Relaxed structures from a DFT study of gaseous NiBr2; name: nickel dibromide

They can include metastable forms and fragments. An ion may have rearranged or come apart. Learned potentials proposed many of the starting structures.

The neutral form of NiBr2 (2 Br and 1 Ni atoms, triplet), relaxed in ωB97X-D3(BJ):
3
pbc="F F F"
Ni 0 0 0
Br -1.187 -1.81 -0.398
Br 1.187 1.81 0.398

The cation of NiBr2 (2 Br and 1 Ni atoms, charge +1, doublet), relaxed in ωB97X-D3(BJ):
3
pbc="F F F"
Ni 0.66 -0.159 -0.996
Br -1.031 -1.062 0.216
Br 0.371 1.222 0.78

The anion of NiBr2 (2 Br and 1 Ni atoms, charge -1, doublet), relaxed in ωB97X-D3(BJ):
3
pbc="F F F"
Ni 0.001 0.001 -0.006
Br -1.266 -1.861 -0.435
Br 1.265 1.86 0.441
